Relaxed structures: Pm-3m LaPd3(100) on P42/ncm AuBr(001)

1 cell of LaPd3(100) on 1 of AuBr(001), with [001] along [100]; the film is strained by +0.0% and +0.0% in the plane and +0.1% along its normal. The learned potential PET-MAD placed the film on the substrate, for up to three pairs of terminations. DFT then relaxed up to 6 Å on each side of the interface, with the rest of the substrate held and the rest of the film rigid, and the same atoms of each slab alone.

The interface (6 Au, 6 Br, 3 La and 9 Pd atoms), relaxed in r2SCAN+rVV10:
24
Lattice="4.1836 0 0 0 4.1836 0 0 0 43.2" pbc="T T F"
Br 0.002 2.089 6.864
Au 1.048 1.041 8.857
Au 3.141 3.131 8.859
Br 2.095 4.176 10.844
Br 0 2.092 13.146
Au 3.138 1.046 15.132
Au 1.046 3.138 15.132
Br 2.092 0 17.118
Br 0.035 2.073 19.353
Au 1.21 0.904 21.277
Au 3.108 3.193 21.302
Br 2.244 3.897 23.828
La 0.157 1.247 25.846
Pd 2.265 3.297 26.382
Pd 2.263 1.229 28.106
Pd 0.173 3.33 28.104
La 0.174 1.232 30.196
Pd 2.267 3.325 30.19
Pd 2.267 1.229 32.24
Pd 0.176 3.322 32.24
Pd 2.266 3.32 34.298
La 0.176 1.229 34.401
Pd 2.265 1.226 36.32
Pd 0.172 3.32 36.319

The strained slab of Pm-3m LaPd3(100) alone (3 La and 9 Pd atoms), relaxed in r2SCAN+rVV10:
12
Lattice="4.1836 0 0 0 4.1836 0 0 0 24" pbc="T T F"
La 0.214 1.211 6.828
Pd 2.308 3.3 7.217
Pd 2.308 1.209 9.008
Pd 0.216 3.301 9.008
La 0.217 1.21 11.109
Pd 2.309 3.301 11.094
Pd 2.309 1.209 13.152
Pd 0.218 3.303 13.151
Pd 2.308 3.3 15.209
La 0.218 1.21 15.312
Pd 2.307 1.206 17.231
Pd 0.214 3.3 17.23

The interface (6 Au, 6 Br, 3 La and 9 Pd atoms), relaxed in r2SCAN+rVV10:
24
Lattice="4.1836 0 0 0 4.1836 0 0 0 43.2" pbc="T T F"
Br 0.002 2.089 6.973
Au 1.048 1.041 8.966
Au 3.141 3.131 8.969
Br 2.095 4.176 10.953
Br 0 2.092 13.255
Au 3.138 1.046 15.241
Au 1.046 3.138 15.241
Br 2.092 0 17.227
Br 0.03 2.06 19.484
Au 1.101 0.986 21.469
Au 3.155 3.116 21.474
Br 2.127 4.141 23.558
Pd 2.959 1.295 25.73
Pd 0.788 3.308 25.73
La 0.921 1.162 27.736
Pd 3.007 3.26 27.794
Pd 3 1.175 29.846
Pd 0.908 3.266 29.846
La 0.904 1.178 31.896
Pd 2.998 3.27 31.912
Pd 3.002 1.176 34.027
Pd 0.911 3.27 34.026
Pd 3 3.267 35.848
La 0.907 1.182 36.23

The strained slab of Pm-3m LaPd3(100) alone (3 La and 9 Pd atoms), relaxed in r2SCAN+rVV10:
12
Lattice="4.1836 0 0 0 4.1836 0 0 0 24" pbc="T T F"
Pd 3.017 1.153 6.771
Pd 0.925 3.245 6.771
La 0.926 1.154 8.716
Pd 3.017 3.246 8.802
Pd 3.017 1.156 10.859
Pd 0.926 3.248 10.859
La 0.925 1.157 12.897
Pd 3.018 3.249 12.913
Pd 3.022 1.155 15.028
Pd 0.932 3.249 15.027
Pd 3.021 3.246 16.849
La 0.928 1.16 17.232
